Relaxed structures from a DFT study of AlBrI2 adsorbed on Al-terminated Al3Ti(110)

They can include metastable forms and reference structures, such as a clean host or a free molecule. Learned potentials proposed many of the starting structures, and made any amorphous part.

A slab (Al67BrI2Ti18), relaxed in rev-vdW-DF2 with the first 48 atoms held:
88
Lattice="10.842 0 0 -2.7105 12.9145 0 0 0 25" pbc="T T F"
Al 1.355 2.152 6
Al 4.066 2.152 6
Al 6.776 2.152 6
Al 9.487 2.152 6
Al -1.355 6.457 6
Al 1.355 6.457 6
Al 4.066 6.457 6
Al 6.776 6.457 6
Al -1.355 10.762 6
Al 1.355 10.762 6
Al 4.066 10.762 6
Al 6.776 10.762 6
Al 0 0 7.355
Ti 2.711 0 7.355
Al 5.421 0 7.355
Ti 8.132 0 7.355
Ti 0 4.305 7.355
Al 2.71 4.305 7.355
Ti 5.421 4.305 7.355
Al 8.132 4.305 7.355
Al 0 8.61 7.355
Ti 2.711 8.61 7.355
Al 5.421 8.61 7.355
Ti 8.131 8.61 7.355
Al 1.355 2.152 8.71
Al 4.066 2.152 8.71
Al 6.776 2.152 8.71
Al 9.487 2.152 8.71
Al -1.355 6.457 8.71
Al 1.355 6.457 8.71
Al 4.066 6.457 8.71
Al 6.776 6.457 8.71
Al -1.355 10.762 8.71
Al 1.355 10.762 8.71
Al 4.066 10.762 8.71
Al 6.776 10.762 8.71
Ti 0 0 10.066
Al 2.711 0 10.066
Ti 5.421 0 10.066
Al 8.132 0 10.066
Al 0 4.305 10.066
Ti 2.71 4.305 10.066
Al 5.421 4.305 10.066
Ti 8.132 4.305 10.066
Ti 0 8.61 10.066
Al 2.711 8.61 10.066
Ti 5.421 8.61 10.066
Al 8.131 8.61 10.066
Al 1.352 2.149 11.41
Al 4.068 2.153 11.397
Al 6.78 2.154 11.411
Al 9.488 2.15 11.38
Al 1.356 6.448 11.414
Al 4.065 6.454 11.379
Al 6.774 6.458 11.382
Al 9.486 6.45 11.395
Al -1.352 10.763 11.413
Al 1.359 10.76 11.411
Al 4.068 10.765 11.411
Al 6.78 10.767 11.41
Ti 2.726 0.003 12.774
Ti 8.135 0.008 12.78
Ti -0.004 4.303 12.807
Ti 5.418 4.31 12.765
Ti 2.725 8.604 12.772
Ti 8.132 8.608 12.779
Al 8.116 4.338 12.909
Al 0.009 0.027 12.965
Al 2.713 4.314 12.959
Al 0.006 8.595 13.015
Al 5.43 8.643 12.963
Al 2.721 12.911 12.97
Al 4.09 2.154 14.044
Al 9.448 2.16 14.011
Al 4.101 6.47 14.012
Al 6.76 6.459 14.035
Al 1.39 2.112 14.133
Al 6.773 2.169 14.066
Al 1.401 6.496 14.14
Al 9.443 6.47 14.094
Al -1.346 10.775 14.069
Al 1.363 10.762 14.065
Al 4.07 10.765 14.068
Al 6.792 10.769 14.068
Al 0.015 4.354 15.471
Br 1.687 5.917 16.619
I 0.698 2.12 16.917
I 8.822 5.458 16.862

A slab (Al67BrI2Ti18), relaxed in rev-vdW-DF2 with the first 48 atoms held:
88
Lattice="10.842 0 0 -2.7105 12.9145 0 0 0 25" pbc="T T F"
Al 1.355 2.152 6
Al 4.066 2.152 6
Al 6.776 2.152 6
Al 9.487 2.152 6
Al -1.355 6.457 6
Al 1.355 6.457 6
Al 4.066 6.457 6
Al 6.776 6.457 6
Al -1.355 10.762 6
Al 1.355 10.762 6
Al 4.066 10.762 6
Al 6.776 10.762 6
Al 0 0 7.355
Ti 2.711 0 7.355
Al 5.421 0 7.355
Ti 8.132 0 7.355
Ti 0 4.305 7.355
Al 2.71 4.305 7.355
Ti 5.421 4.305 7.355
Al 8.132 4.305 7.355
Al 0 8.61 7.355
Ti 2.711 8.61 7.355
Al 5.421 8.61 7.355
Ti 8.131 8.61 7.355
Al 1.355 2.152 8.71
Al 4.066 2.152 8.71
Al 6.776 2.152 8.71
Al 9.487 2.152 8.71
Al -1.355 6.457 8.71
Al 1.355 6.457 8.71
Al 4.066 6.457 8.71
Al 6.776 6.457 8.71
Al -1.355 10.762 8.71
Al 1.355 10.762 8.71
Al 4.066 10.762 8.71
Al 6.776 10.762 8.71
Ti 0 0 10.066
Al 2.711 0 10.066
Ti 5.421 0 10.066
Al 8.132 0 10.066
Al 0 4.305 10.066
Ti 2.71 4.305 10.066
Al 5.421 4.305 10.066
Ti 8.132 4.305 10.066
Ti 0 8.61 10.066
Al 2.711 8.61 10.066
Ti 5.421 8.61 10.066
Al 8.131 8.61 10.066
Al 1.353 2.152 11.384
Al 4.065 2.159 11.397
Al 6.776 2.162 11.412
Al 9.486 2.156 11.377
Al -1.355 6.457 11.4
Al 1.357 6.457 11.408
Al 4.066 6.459 11.377
Al 6.773 6.46 11.412
Al -1.351 10.76 11.412
Al 1.357 10.764 11.411
Al 4.067 10.76 11.411
Al 6.777 10.757 11.41
Ti 2.707 0.007 12.777
Ti 8.141 -0.001 12.773
Ti -0.005 4.3 12.765
Ti 5.413 4.306 12.808
Ti 2.711 8.604 12.781
Ti 8.144 8.604 12.774
Al 2.691 4.27 12.908
Al 5.425 0.018 13.011
Al 8.131 4.296 12.96
Al 0.008 8.613 12.968
Al 5.427 8.582 12.966
Al 8.135 12.879 12.965
Al 1.333 2.149 14.037
Al 9.518 2.138 14.011
Al 4.026 6.448 14.007
Al -1.336 6.454 14.046
Al 4.018 2.139 14.096
Al 6.821 2.116 14.138
Al 1.347 6.44 14.063
Al 6.81 6.498 14.137
Al 6.776 10.747 14.068
Al -1.348 10.757 14.069
Al 1.359 10.762 14.066
Al 4.074 10.76 14.067
Al 5.432 4.254 15.474
Br 7.106 2.695 16.62
I 3.393 3.147 16.864
I 6.116 6.488 16.919

A slab (Al67BrI2Ti18), relaxed in rev-vdW-DF2 with the first 48 atoms held:
88
Lattice="10.842 0 0 -2.7105 12.9145 0 0 0 25" pbc="T T F"
Al 1.355 2.152 6
Al 4.066 2.152 6
Al 6.776 2.152 6
Al 9.487 2.152 6
Al -1.355 6.457 6
Al 1.355 6.457 6
Al 4.066 6.457 6
Al 6.776 6.457 6
Al -1.355 10.762 6
Al 1.355 10.762 6
Al 4.066 10.762 6
Al 6.776 10.762 6
Al 0 0 7.355
Ti 2.711 0 7.355
Al 5.421 0 7.355
Ti 8.132 0 7.355
Ti 0 4.305 7.355
Al 2.71 4.305 7.355
Ti 5.421 4.305 7.355
Al 8.132 4.305 7.355
Al 0 8.61 7.355
Ti 2.711 8.61 7.355
Al 5.421 8.61 7.355
Ti 8.131 8.61 7.355
Al 1.355 2.152 8.71
Al 4.066 2.152 8.71
Al 6.776 2.152 8.71
Al 9.487 2.152 8.71
Al -1.355 6.457 8.71
Al 1.355 6.457 8.71
Al 4.066 6.457 8.71
Al 6.776 6.457 8.71
Al -1.355 10.762 8.71
Al 1.355 10.762 8.71
Al 4.066 10.762 8.71
Al 6.776 10.762 8.71
Ti 0 0 10.066
Al 2.711 0 10.066
Ti 5.421 0 10.066
Al 8.132 0 10.066
Al 0 4.305 10.066
Ti 2.71 4.305 10.066
Al 5.421 4.305 10.066
Ti 8.132 4.305 10.066
Ti 0 8.61 10.066
Al 2.711 8.61 10.066
Ti 5.421 8.61 10.066
Al 8.131 8.61 10.066
Al 1.356 2.156 11.379
Al 4.066 2.162 11.414
Al 6.777 2.158 11.395
Al 9.49 2.152 11.383
Al 1.354 6.457 11.397
Al 4.07 6.46 11.41
Al 6.776 6.46 11.381
Al 9.483 6.456 11.411
Al -1.357 10.759 11.411
Al 1.352 10.764 11.411
Al 4.063 10.762 11.413
Al 6.772 10.757 11.41
Ti 2.699 0.005 12.772
Ti 8.133 0.001 12.779
Ti 0.006 4.299 12.766
Ti 5.429 4.307 12.807
Ti 2.697 8.607 12.774
Ti 8.131 8.602 12.78
Al 8.151 4.273 12.908
Al 5.417 0.015 13.015
Al 2.712 4.294 12.96
Al -0.008 8.613 12.97
Al 5.414 8.582 12.964
Al 8.125 12.882 12.962
Al 1.323 2.139 14.013
Al 9.506 2.151 14.035
Al 1.334 6.455 14.044
Al 6.818 6.45 14.011
Al 4.022 2.113 14.141
Al 6.822 2.141 14.093
Al -1.348 6.441 14.066
Al 4.033 6.496 14.134
Al 4.06 10.748 14.069
Al -1.356 10.76 14.068
Al 1.35 10.762 14.066
Al 6.764 10.754 14.067
Al 5.409 4.255 15.471
Br 3.737 2.696 16.621
I 7.447 3.15 16.861
I 4.722 6.492 16.915

A slab (Al67BrI2Ti18), relaxed in rev-vdW-DF2 with the first 48 atoms held:
88
Lattice="10.842 0 0 -2.7105 12.9145 0 0 0 25" pbc="T T F"
Al 1.355 2.152 6
Al 4.066 2.152 6
Al 6.776 2.152 6
Al 9.487 2.152 6
Al -1.355 6.457 6
Al 1.355 6.457 6
Al 4.066 6.457 6
Al 6.776 6.457 6
Al -1.355 10.762 6
Al 1.355 10.762 6
Al 4.066 10.762 6
Al 6.776 10.762 6
Al 0 0 7.355
Ti 2.711 0 7.355
Al 5.421 0 7.355
Ti 8.132 0 7.355
Ti 0 4.305 7.355
Al 2.71 4.305 7.355
Ti 5.421 4.305 7.355
Al 8.132 4.305 7.355
Al 0 8.61 7.355
Ti 2.711 8.61 7.355
Al 5.421 8.61 7.355
Ti 8.131 8.61 7.355
Al 1.355 2.152 8.71
Al 4.066 2.152 8.71
Al 6.776 2.152 8.71
Al 9.487 2.152 8.71
Al -1.355 6.457 8.71
Al 1.355 6.457 8.71
Al 4.066 6.457 8.71
Al 6.776 6.457 8.71
Al -1.355 10.762 8.71
Al 1.355 10.762 8.71
Al 4.066 10.762 8.71
Al 6.776 10.762 8.71
Ti 0 0 10.066
Al 2.711 0 10.066
Ti 5.421 0 10.066
Al 8.132 0 10.066
Al 0 4.305 10.066
Ti 2.71 4.305 10.066
Al 5.421 4.305 10.066
Ti 8.132 4.305 10.066
Ti 0 8.61 10.066
Al 2.711 8.61 10.066
Ti 5.421 8.61 10.066
Al 8.131 8.61 10.066
Al 6.773 2.15 11.41
Al 1.358 2.154 11.411
Al 4.066 2.15 11.38
Al 9.488 2.152 11.397
Al 6.776 6.448 11.414
Al 1.353 6.458 11.383
Al 4.065 6.451 11.396
Al 9.486 6.454 11.379
Al -1.354 10.765 11.411
Al 1.359 10.768 11.41
Al 4.068 10.762 11.413
Al 6.779 10.76 11.411
Ti 2.711 0.008 12.78
Ti 8.144 0.002 12.774
Ti -0.006 4.31 12.766
Ti 5.413 4.303 12.808
Ti 2.708 8.608 12.779
Ti 8.143 8.604 12.772
Al 2.691 4.337 12.908
Al 5.427 0.027 12.965
Al 8.131 4.316 12.96
Al 0.006 8.642 12.963
Al 5.424 8.595 13.013
Al -2.703 12.911 12.97
Al 4.023 2.16 14.01
Al 9.507 2.154 14.044
Al -1.323 6.471 14.013
Al 1.335 6.458 14.035
Al 6.808 2.113 14.135
Al 1.348 2.17 14.067
Al 4.019 6.47 14.094
Al 6.819 6.497 14.14
Al -1.355 10.765 14.068
Al 1.367 10.769 14.068
Al 4.071 10.775 14.069
Al 6.781 10.762 14.065
Al 5.43 4.353 15.472
Br 7.105 5.914 16.619
I 6.137 2.122 16.919
I 3.395 5.455 16.866

A slab (Al67BrI2Ti18), relaxed in rev-vdW-DF2 with the first 48 atoms held:
88
Lattice="10.842 0 0 -2.7105 12.9145 0 0 0 25" pbc="T T F"
Al 1.355 2.152 6
Al 4.066 2.152 6
Al 6.776 2.152 6
Al 9.487 2.152 6
Al -1.355 6.457 6
Al 1.355 6.457 6
Al 4.066 6.457 6
Al 6.776 6.457 6
Al -1.355 10.762 6
Al 1.355 10.762 6
Al 4.066 10.762 6
Al 6.776 10.762 6
Al 0 0 7.355
Ti 2.711 0 7.355
Al 5.421 0 7.355
Ti 8.132 0 7.355
Ti 0 4.305 7.355
Al 2.71 4.305 7.355
Ti 5.421 4.305 7.355
Al 8.132 4.305 7.355
Al 0 8.61 7.355
Ti 2.711 8.61 7.355
Al 5.421 8.61 7.355
Ti 8.131 8.61 7.355
Al 1.355 2.152 8.71
Al 4.066 2.152 8.71
Al 6.776 2.152 8.71
Al 9.487 2.152 8.71
Al -1.355 6.457 8.71
Al 1.355 6.457 8.71
Al 4.066 6.457 8.71
Al 6.776 6.457 8.71
Al -1.355 10.762 8.71
Al 1.355 10.762 8.71
Al 4.066 10.762 8.71
Al 6.776 10.762 8.71
Ti 0 0 10.066
Al 2.711 0 10.066
Ti 5.421 0 10.066
Al 8.132 0 10.066
Al 0 4.305 10.066
Ti 2.71 4.305 10.066
Al 5.421 4.305 10.066
Ti 8.132 4.305 10.066
Ti 0 8.61 10.066
Al 2.711 8.61 10.066
Ti 5.421 8.61 10.066
Al 8.131 8.61 10.066
Al 4.066 2.145 11.376
Al 6.775 2.138 11.393
Al 9.486 2.149 11.408
Al 1.358 2.152 11.391
Al -1.355 6.456 11.411
Al 1.351 6.459 11.412
Al 4.066 6.462 11.41
Al 6.775 6.458 11.41
Al -1.359 10.763 11.407
Al 1.353 10.761 11.397
Al 4.068 10.759 11.412
Al 6.776 10.763 11.377
Ti 2.713 0.002 12.766
Ti 0.007 4.299 12.781
Ti 5.415 4.307 12.76
Ti 2.697 8.618 12.777
Ti 8.128 8.616 12.782
Ti 5.42 12.913 12.804
Al 0.014 0.04 12.916
Al 2.706 12.911 12.944
Al 2.713 4.335 12.975
Al 8.136 4.298 13.003
Al -0.011 8.604 12.966
Al 5.414 8.635 12.975
Al 4.046 2.149 14.035
Al 1.382 2.157 14.039
Al 1.326 10.761 14.042
Al 6.81 10.782 13.997
Al 6.758 2.198 14.091
Al 9.54 2.164 14.121
Al 1.35 6.462 14.069
Al 4.067 6.469 14.068
Al 6.767 6.457 14.066
Al 9.483 6.459 14.069
Al 4.022 10.704 14.138
Al -1.354 10.779 14.061
Al 8.009 0.03 15.451
I 6.038 1.782 16.742
Br 4.493 10.951 16.722
I 9.938 1.131 16.935
